Relaxed surfaces of FeWO4 (P2/c)

Miller indices refer to the conventional cell with roughly a = 4.7 Å, b = 5.7 Å, c = 5.0 Å, beta = 90.1°. A slab's termination, or an adsorbate's site, needn't be the most stable one. Unless it was free, the lattice is the bulk crystal's, which may come from another functional.

A (010) slab with OH added as an adsorbate (8 Fe, 1 H, 33 O and 8 W atoms, net moment 0.7 μB), relaxed in r2SCAN with the first 16 atoms held:
50
Lattice="4.9411 0 0 -0.1109 9.3469 0 0 0 24.7336" pbc="T T F"
O 2.791 1.143 6.122
O 4.552 3.556 6.111
O 2.732 5.816 6.122
O 4.5 8.231 6.11
Fe 1.205 2.354 6.524
Fe 1.149 7.026 6.524
W 3.71 0.015 7.162
W 3.651 4.687 7.164
O 0.285 1.045 7.658
O 2.125 3.655 7.672
O 0.226 5.717 7.657
O 2.074 8.329 7.67
O 2.789 1.022 8.879
O 4.567 3.663 8.853
O 2.729 5.694 8.88
O 4.516 8.338 8.853
W 1.174 4.652 9.305
W 1.117 9.338 9.303
Fe 3.667 2.316 10.166
Fe 3.609 6.986 10.153
O 0.467 1.197 10.389
O 1.911 3.48 10.447
O 0.416 5.87 10.381
O 1.85 8.153 10.436
O 2.919 1.197 11.831
O 4.391 3.49 11.771
O 4.302 8.15 11.777
O 2.905 5.876 11.854
Fe 1.139 6.984 12.048
Fe 1.185 2.312 12.09
W 3.693 4.675 12.936
W 3.531 9.308 12.921
O 0.273 1.013 13.316
O 2.139 3.667 13.347
O 0.325 5.692 13.317
O 1.975 8.334 13.326
O 4.636 3.649 14.535
O 2.712 1.029 14.553
O 2.795 5.728 14.618
O 4.436 8.314 14.563
W 1.157 0.029 15.027
W 1.257 4.662 15.037
Fe 3.673 2.344 15.675
Fe 3.62 7.062 15.892
O 1.872 8.213 16.043
O 0.279 1.17 16.082
O 2.12 3.516 16.101
O 0.374 5.78 16.06
O 3.808 7.342 17.666
H 4.585 6.959 18.087

A (010) slab with OH added as an adsorbate (8 Fe, 1 H, 33 O and 8 W atoms, net moment 0.7 μB), relaxed in r2SCAN with the first 16 atoms held:
50
Lattice="4.9411 0 0 -0.1109 9.3469 0 0 0 24.7336" pbc="T T F"
O 2.791 1.143 6.122
O 4.552 3.556 6.111
O 2.732 5.816 6.122
O 4.5 8.231 6.11
Fe 1.205 2.354 6.524
Fe 1.149 7.026 6.524
W 3.71 0.015 7.162
W 3.651 4.687 7.164
O 0.285 1.045 7.658
O 2.125 3.655 7.672
O 0.226 5.717 7.657
O 2.074 8.329 7.67
O 2.789 1.022 8.879
O 4.567 3.663 8.853
O 2.729 5.694 8.88
O 4.516 8.338 8.853
W 1.174 4.65 9.308
W 1.117 9.338 9.306
Fe 3.668 2.315 10.172
Fe 3.608 6.984 10.157
O 0.468 1.198 10.391
O 0.418 5.87 10.384
O 1.849 8.151 10.438
O 1.911 3.48 10.45
O 2.917 1.197 11.832
O 4.393 3.493 11.773
O 4.302 8.148 11.774
O 2.906 5.875 11.859
Fe 1.182 2.308 12.1
Fe 1.137 6.977 12.055
W 3.692 4.673 12.943
W 3.529 9.305 12.922
O 0.264 1.012 13.322
O 0.322 5.693 13.332
O 1.973 8.33 13.328
O 2.146 3.663 13.356
O 4.641 3.645 14.537
O 2.702 1.024 14.556
O 2.793 5.724 14.627
O 4.431 8.314 14.559
W 1.152 0.023 15.035
W 1.256 4.661 15.053
Fe 3.673 2.338 15.683
Fe 3.618 7.063 15.903
O 1.857 8.196 16.048
O 0.276 1.162 16.091
O 2.119 3.509 16.109
O 0.37 5.766 16.086
O 3.852 7.427 17.657
H 4.661 7.089 18.056

A (010) slab with O added as an adsorbate (8 Fe, 33 O and 8 W atoms, net moment 0.4 μB), relaxed in r2SCAN with the first 16 atoms held:
49
Lattice="4.9411 0 0 -0.1109 9.3469 0 0 0 24.7336" pbc="T T F"
O 2.791 1.143 6.122
O 4.552 3.556 6.111
O 2.732 5.816 6.122
O 4.5 8.231 6.11
Fe 1.205 2.354 6.524
Fe 1.149 7.026 6.524
W 3.71 0.015 7.162
W 3.651 4.687 7.164
O 0.285 1.045 7.658
O 2.125 3.655 7.672
O 0.226 5.717 7.657
O 2.074 8.329 7.67
O 2.789 1.022 8.879
O 4.567 3.663 8.853
O 2.729 5.694 8.88
O 4.516 8.338 8.853
W 1.169 4.665 9.307
W 1.122 9.325 9.307
Fe 3.667 2.315 10.156
Fe 3.61 6.985 10.178
O 0.475 1.201 10.375
O 1.905 3.48 10.439
O 0.413 5.869 10.397
O 1.852 8.149 10.449
O 2.954 1.196 11.808
O 4.36 3.474 11.796
O 2.872 5.853 11.84
O 4.327 8.141 11.775
Fe 1.197 2.316 12.048
Fe 1.134 6.981 12.109
W 3.725 0.005 12.92
W 3.595 4.633 12.952
O 0.36 1.023 13.275
O 2.038 3.652 13.342
O 0.227 5.676 13.347
O 2.063 8.346 13.348
O 2.82 1.079 14.516
O 2.656 5.721 14.542
O 4.567 8.368 14.541
O 4.511 3.622 14.61
W 1.293 0.058 15.031
W 1.113 4.687 15.049
Fe 3.601 7.051 15.662
Fe 3.627 2.296 15.936
O 0.391 1.243 15.978
O 2.062 3.592 16.059
O 0.231 5.836 16.092
O 2.029 8.236 16.078
O 3.112 1.521 17.238

A (010) slab with O2H added as an adsorbate (8 Fe, 1 H, 34 O and 8 W atoms, net moment 0.8 μB), relaxed in r2SCAN with the first 16 atoms held:
51
Lattice="4.9411 0 0 -0.1109 9.3469 0 0 0 24.7336" pbc="T T F"
O 2.791 1.143 6.122
O 4.552 3.556 6.111
O 2.732 5.816 6.122
O 4.5 8.231 6.11
Fe 1.205 2.354 6.524
Fe 1.149 7.026 6.524
W 3.71 0.015 7.162
W 3.651 4.687 7.164
O 0.285 1.045 7.658
O 2.125 3.655 7.672
O 0.226 5.717 7.657
O 2.074 8.329 7.67
O 2.789 1.022 8.879
O 4.567 3.663 8.853
O 2.729 5.694 8.88
O 4.516 8.338 8.853
W 1.174 4.652 9.306
W 1.117 9.337 9.304
Fe 3.669 2.317 10.167
Fe 3.608 6.983 10.156
O 0.467 1.197 10.39
O 0.416 5.868 10.384
O 1.85 8.152 10.438
O 1.912 3.483 10.451
O 2.922 1.2 11.832
O 4.392 3.493 11.778
O 4.304 8.149 11.773
O 2.908 5.874 11.867
Fe 1.186 2.316 12.093
Fe 1.141 6.977 12.052
W 3.694 4.672 12.949
W 3.536 9.308 12.917
O 0.275 1.009 13.32
O 0.325 5.694 13.337
O 1.978 8.335 13.322
O 2.142 3.667 13.361
O 4.639 3.646 14.542
O 2.716 1.023 14.56
O 2.786 5.73 14.637
O 4.436 8.306 14.56
W 1.164 0.022 15.022
W 1.26 4.666 15.057
Fe 3.682 2.339 15.672
Fe 3.633 7.088 15.898
O 1.867 8.188 16.032
O 0.278 1.147 16.089
O 2.123 3.51 16.111
O 0.35 5.752 16.099
O 3.988 7.603 17.668
O 3.282 6.354 17.914
H 4.026 5.765 18.119

A (010) slab with O2H added as an adsorbate (8 Fe, 1 H, 34 O and 8 W atoms, net moment 0.9 μB), relaxed in r2SCAN with the first 16 atoms held:
51
Lattice="4.9411 0 0 -0.1109 9.3469 0 0 0 24.7336" pbc="T T F"
O 2.791 1.143 6.122
O 4.552 3.556 6.111
O 2.732 5.816 6.122
O 4.5 8.231 6.11
Fe 1.205 2.354 6.524
Fe 1.149 7.026 6.524
W 3.71 0.015 7.162
W 3.651 4.687 7.164
O 0.285 1.045 7.658
O 2.125 3.655 7.672
O 0.226 5.717 7.657
O 2.074 8.329 7.67
O 2.789 1.022 8.879
O 4.567 3.663 8.853
O 2.729 5.694 8.88
O 4.516 8.338 8.853
W 1.169 4.662 9.305
W 1.122 9.328 9.306
Fe 3.668 2.317 10.158
Fe 3.609 6.985 10.164
O 0.472 1.199 10.38
O 1.906 3.483 10.445
O 0.409 5.867 10.392
O 1.853 8.152 10.449
O 2.954 1.199 11.827
O 4.359 3.478 11.809
O 2.87 5.858 11.844
O 4.331 8.147 11.77
Fe 1.199 2.326 12.052
Fe 1.135 6.98 12.091
W 3.735 0.001 12.914
W 3.599 4.646 12.952
O 0.364 1.02 13.294
O 0.229 5.687 13.345
O 2.044 3.662 13.368
O 2.071 8.349 13.352
O 4.567 8.35 14.547
O 2.83 1.066 14.557
O 4.519 3.641 14.625
O 2.666 5.727 14.564
W 1.292 0.018 15.03
W 1.124 4.708 15.061
Fe 3.61 7.047 15.695
Fe 3.656 2.294 15.866
O 0.426 1.202 16.013
O 2.023 3.607 16.105
O 0.234 5.853 16.104
O 2.036 8.227 16.101
O 3.142 1.749 17.564
O 3.81 0.648 18.161
H 3.25 0.526 18.941

A (010) slab with O2H added as an adsorbate (8 Fe, 1 H, 34 O and 8 W atoms, net moment 0.8 μB), relaxed in r2SCAN with the first 16 atoms held:
51
Lattice="4.9411 0 0 -0.1109 9.3469 0 0 0 24.7336" pbc="T T F"
O 2.791 1.143 6.122
O 4.552 3.556 6.111
O 2.732 5.816 6.122
O 4.5 8.231 6.11
Fe 1.205 2.354 6.524
Fe 1.149 7.026 6.524
W 3.71 0.015 7.162
W 3.651 4.687 7.164
O 0.285 1.045 7.658
O 2.125 3.655 7.672
O 0.226 5.717 7.657
O 2.074 8.329 7.67
O 2.789 1.022 8.879
O 4.567 3.663 8.853
O 2.729 5.694 8.88
O 4.516 8.338 8.853
W 1.169 4.66 9.306
W 1.122 9.328 9.305
Fe 3.664 2.308 10.161
Fe 3.612 6.99 10.164
O 0.473 1.194 10.386
O 1.904 3.478 10.44
O 0.41 5.871 10.388
O 1.857 8.157 10.45
O 4.362 3.477 11.77
O 2.869 5.876 11.832
O 4.332 8.165 11.78
O 2.96 1.2 11.869
Fe 1.193 2.302 12.06
Fe 1.132 6.991 12.087
W 3.601 4.64 12.915
W 3.629 9.339 12.952
O 0.368 1.018 13.34
O 2.045 3.663 13.322
O 0.231 5.683 13.317
O 2.074 8.342 13.366
O 4.571 8.314 14.548
O 2.829 1.054 14.641
O 4.507 3.639 14.553
O 2.673 5.7 14.561
W 1.124 4.698 15.02
W 1.185 9.334 15.063
Fe 3.623 7.008 15.717
Fe 3.707 2.398 15.864
O 1.937 3.503 16.028
O 0.386 1.09 16.09
O 0.246 5.827 16.083
O 2.055 8.185 16.117
O 4.02 2.764 17.654
O 3.477 3.967 18.189
H 2.561 3.706 18.367

A (010) slab with O2H added as an adsorbate (8 Fe, 1 H, 34 O and 8 W atoms, net moment 0.8 μB), relaxed in r2SCAN with the first 16 atoms held:
51
Lattice="4.9411 0 0 -0.1109 9.3469 0 0 0 24.7336" pbc="T T F"
O 2.791 1.143 6.122
O 4.552 3.556 6.111
O 2.732 5.816 6.122
O 4.5 8.231 6.11
Fe 1.205 2.354 6.524
Fe 1.149 7.026 6.524
W 3.71 0.015 7.162
W 3.651 4.687 7.164
O 0.285 1.045 7.658
O 2.125 3.655 7.672
O 0.226 5.717 7.657
O 2.074 8.329 7.67
O 2.789 1.022 8.879
O 4.567 3.663 8.853
O 2.729 5.694 8.88
O 4.516 8.338 8.853
W 1.173 4.651 9.308
W 1.117 9.338 9.306
Fe 3.668 2.316 10.171
Fe 3.608 6.983 10.156
O 0.468 1.198 10.391
O 0.418 5.871 10.384
O 1.849 8.152 10.438
O 1.911 3.481 10.452
O 2.919 1.199 11.83
O 4.391 3.497 11.775
O 4.304 8.15 11.774
O 2.906 5.878 11.861
Fe 1.183 2.314 12.098
Fe 1.138 6.977 12.054
W 3.691 4.675 12.946
W 3.531 9.307 12.918
O 0.266 1.013 13.324
O 0.32 5.699 13.337
O 1.975 8.335 13.325
O 2.146 3.668 13.364
O 4.643 3.65 14.537
O 2.705 1.029 14.554
O 2.783 5.734 14.628
O 4.433 8.313 14.562
W 1.158 0.028 15.028
W 1.259 4.672 15.059
Fe 3.678 2.344 15.671
Fe 3.629 7.08 15.91
O 1.864 8.196 16.037
O 0.274 1.155 16.094
O 2.12 3.516 16.114
O 0.348 5.761 16.097
O 3.946 7.552 17.697
O 3.226 6.305 17.907
H 3.959 5.707 18.129

A (010) slab (8 Fe, 32 O and 8 W atoms), relaxed in r2SCAN with the first 16 atoms held:
48
Lattice="4.9411 0 0 -0.1109 9.3469 0 0 0 24.7336" pbc="T T F"
O 2.791 1.143 6.122
O 4.552 3.556 6.111
O 2.732 5.816 6.122
O 4.5 8.231 6.11
Fe 1.205 2.354 6.524
Fe 1.149 7.026 6.524
W 3.71 0.015 7.162
W 3.651 4.687 7.164
O 0.285 1.045 7.658
O 2.125 3.655 7.672
O 0.226 5.717 7.657
O 2.074 8.329 7.67
O 2.789 1.022 8.879
O 4.567 3.663 8.853
O 2.729 5.694 8.88
O 4.516 8.338 8.853
W 1.171 4.658 9.308
W 1.119 9.333 9.307
Fe 3.665 2.314 10.157
Fe 3.609 6.987 10.154
O 0.471 1.195 10.392
O 0.413 5.869 10.392
O 1.853 8.156 10.45
O 1.907 3.483 10.451
O 2.941 1.196 11.84
O 4.378 3.483 11.782
O 2.885 5.869 11.839
O 4.323 8.156 11.781
Fe 1.195 2.314 12.077
Fe 1.139 6.987 12.075
W 3.643 4.659 12.924
W 3.587 9.331 12.924
O 0.317 1.02 13.353
O 2.098 3.665 13.378
O 0.261 5.695 13.352
O 2.043 8.337 13.377
O 2.753 1.045 14.574
O 4.597 3.656 14.561
O 2.698 5.719 14.574
O 4.541 8.328 14.56
W 1.236 0.015 15.068
W 1.181 4.689 15.068
Fe 3.674 2.353 15.707
Fe 3.619 7.027 15.709
O 0.319 1.143 16.11
O 2.082 3.557 16.12
O 0.263 5.818 16.109
O 2.027 8.23 16.12
